Relaxed crystal structures

Cs5SnBi2P (P21/c), relaxed in r2SCAN+rVV10:
{"group": "P2_1/n", "cell": {"a": 10.423, "b": 8.738, "c": 17.386, "beta": 88.64}, "sites": [["Cs", "4e", 0.1069, 0.7407, 0.426], ["Cs", "4e", 0.068, 0.7935, 0.7518], ["Cs", "4e", 0.829, 0.4918, 0.0637], ["Cs", "4e", 0.7895, 0.5107, 0.3946], ["Cs", "4e", 0.7839, 0.5152, 0.7796], ["Sn", "4e", 0.073, 0.8863, 0.0777], ["P", "4e", 0.0488, 0.1785, 0.0493], ["Bi", "4e", 0.9425, 0.7732, 0.2234], ["Bi", "4e", 0.3452, 0.7843, 0.0805]]}

Cs3SnPTe2 (P21/c), relaxed in r2SCAN+rVV10:
{"group": "P2_1/n", "cell": {"a": 7.66, "b": 8.703, "c": 17.79, "beta": 87.04}, "sites": [["Cs", "4e", 0.7789, 0.5379, 0.0909], ["Cs", "4e", 0.924, 0.588, 0.4017], ["Cs", "4e", 0.8843, 0.6818, 0.7819], ["Sn", "4e", 0.0542, 0.8999, 0.0746], ["P", "4e", 0.1346, 0.1668, 0.0335], ["Te", "4e", 0.9012, 0.8835, 0.2211], ["Te", "4e", 0.3182, 0.6838, 0.0843]]}

Cs5SnAs2P (P21/c), relaxed in r2SCAN+rVV10:
{"group": "P2_1/n", "cell": {"a": 9.649, "b": 8.938, "c": 16.033, "beta": 89.54}, "sites": [["Cs", "4e", 0.0867, 0.8382, 0.4257], ["Cs", "4e", 0.073, 0.8149, 0.7421], ["Cs", "4e", 0.8571, 0.4825, 0.0838], ["Cs", "4e", 0.8195, 0.5017, 0.4073], ["Cs", "4e", 0.8015, 0.471, 0.7451], ["Sn", "4e", 0.0664, 0.8715, 0.081], ["P", "4e", 0.0762, 0.1643, 0.0565], ["As", "4e", 0.9319, 0.8012, 0.2217], ["As", "4e", 0.3145, 0.7426, 0.0754]]}

Cs5SnAs3 (Pnma), relaxed in r2SCAN+rVV10:
{"group": "Pnma", "cell": {"a": 14.838, "b": 6.073, "c": 16.179}, "sites": [["Cs", "4c", 0.0614, 0.75, 0.0505], ["Cs", "4c", 0.3539, 0.75, 0.9475], ["Cs", "4c", 0.276, 0.75, 0.2078], ["Cs", "4c", 0.5477, 0.75, 0.1543], ["Cs", "4c", 0.8792, 0.25, 0.1885], ["Sn", "4c", 0.2372, 0.25, 0.069], ["As", "4c", 0.4067, 0.25, 0.0882], ["As", "4c", 0.1265, 0.25, 0.19], ["As", "4c", 0.1853, 0.25, 0.9201]]}

Cs5SnBi2P (Pnma), relaxed in r2SCAN+rVV10:
{"group": "Pnma", "cell": {"a": 15.513, "b": 6.239, "c": 16.578}, "sites": [["Cs", "4c", 0.0521, 0.75, 0.0494], ["Cs", "4c", 0.3485, 0.75, 0.9525], ["Cs", "4c", 0.2786, 0.75, 0.21], ["Cs", "4c", 0.5567, 0.75, 0.1537], ["Cs", "4c", 0.8597, 0.25, 0.1771], ["Sn", "4c", 0.2293, 0.25, 0.0628], ["Bi", "4c", 0.4089, 0.25, 0.0936], ["Bi", "4c", 0.1099, 0.25, 0.1941], ["P", "4c", 0.1853, 0.25, 0.9223]]}

Cs5SnSbP2 (Pnma), relaxed in r2SCAN+rVV10:
{"group": "Pnma", "cell": {"a": 14.795, "b": 6.191, "c": 16.001}, "sites": [["Cs", "4c", 0.0542, 0.75, 0.044], ["Cs", "4c", 0.3621, 0.75, 0.9497], ["Cs", "4c", 0.2814, 0.75, 0.2], ["Cs", "4c", 0.5489, 0.75, 0.1525], ["Cs", "4c", 0.8606, 0.25, 0.19], ["Sn", "4c", 0.2414, 0.25, 0.058], ["P", "4c", 0.4032, 0.25, 0.0866], ["Sb", "4c", 0.1164, 0.25, 0.1878], ["P", "4c", 0.1916, 0.25, 0.9136]]}

Cs5SnBiP2 (P21/c), relaxed in r2SCAN+rVV10:
{"group": "P2_1/n", "cell": {"a": 10.283, "b": 8.713, "c": 16.366, "beta": 88.58}, "sites": [["Cs", "4e", 0.098, 0.7094, 0.4409], ["Cs", "4e", 0.0493, 0.7887, 0.7328], ["Cs", "4e", 0.82, 0.4802, 0.0613], ["Cs", "4e", 0.7712, 0.5337, 0.389], ["Cs", "4e", 0.7788, 0.5114, 0.7925], ["Sn", "4e", 0.0818, 0.8879, 0.0817], ["P", "4e", 0.0506, 0.1814, 0.0513], ["Bi", "4e", 0.9404, 0.7714, 0.2309], ["P", "4e", 0.3184, 0.8092, 0.0828]]}

Cs5SnAs2P (P21/c), relaxed in r2SCAN+rVV10:
{"group": "P2_1/n", "cell": {"a": 10.025, "b": 8.596, "c": 16.102, "beta": 87.61}, "sites": [["Cs", "4e", 0.0976, 0.7289, 0.4279], ["Cs", "4e", 0.0621, 0.8165, 0.7344], ["Cs", "4e", 0.8208, 0.4864, 0.0685], ["Cs", "4e", 0.7868, 0.5192, 0.3876], ["Cs", "4e", 0.7977, 0.5054, 0.7863], ["Sn", "4e", 0.0757, 0.8812, 0.0847], ["P", "4e", 0.0502, 0.1806, 0.0536], ["As", "4e", 0.9425, 0.779, 0.2217], ["As", "4e", 0.3304, 0.7977, 0.081]]}

Cs5SnAs2P (Pnma), relaxed in r2SCAN+rVV10:
{"group": "Pnma", "cell": {"a": 14.767, "b": 6.055, "c": 15.964}, "sites": [["Cs", "4c", 0.0576, 0.75, 0.0501], ["Cs", "4c", 0.3535, 0.75, 0.9455], ["Cs", "4c", 0.2744, 0.75, 0.2072], ["Cs", "4c", 0.5458, 0.75, 0.1551], ["Cs", "4c", 0.8755, 0.25, 0.1871], ["Sn", "4c", 0.2349, 0.25, 0.0645], ["As", "4c", 0.405, 0.25, 0.087], ["As", "4c", 0.1231, 0.25, 0.1871], ["P", "4c", 0.1855, 0.25, 0.9191]]}

Cs5SnBi2P (Pnma), relaxed in r2SCAN+rVV10:
{"group": "Pnma", "cell": {"a": 15.257, "b": 6.253, "c": 17.067}, "sites": [["Cs", "4c", 0.0676, 0.75, 0.0447], ["Cs", "4c", 0.3663, 0.75, 0.9584], ["Cs", "4c", 0.2858, 0.75, 0.2012], ["Cs", "4c", 0.5498, 0.75, 0.1505], ["Cs", "4c", 0.8725, 0.25, 0.1963], ["Sn", "4c", 0.2507, 0.25, 0.074], ["P", "4c", 0.4086, 0.25, 0.0931], ["Bi", "4c", 0.1246, 0.25, 0.1975], ["Bi", "4c", 0.1919, 0.25, 0.9185]]}

Cs5SnBi2P (P21/c), relaxed in r2SCAN+rVV10:
{"group": "P2_1/n", "cell": {"a": 10.66, "b": 9.047, "c": 16.586, "beta": 87.4}, "sites": [["Cs", "4e", 0.0807, 0.6895, 0.439], ["Cs", "4e", 0.0514, 0.7995, 0.7188], ["Cs", "4e", 0.8002, 0.4735, 0.0694], ["Cs", "4e", 0.7574, 0.5304, 0.3889], ["Cs", "4e", 0.78, 0.5062, 0.7879], ["Sn", "4e", 0.0904, 0.8694, 0.0918], ["Bi", "4e", 0.0643, 0.1967, 0.0565], ["Bi", "4e", 0.9393, 0.7675, 0.2349], ["P", "4e", 0.3171, 0.799, 0.0815]]}
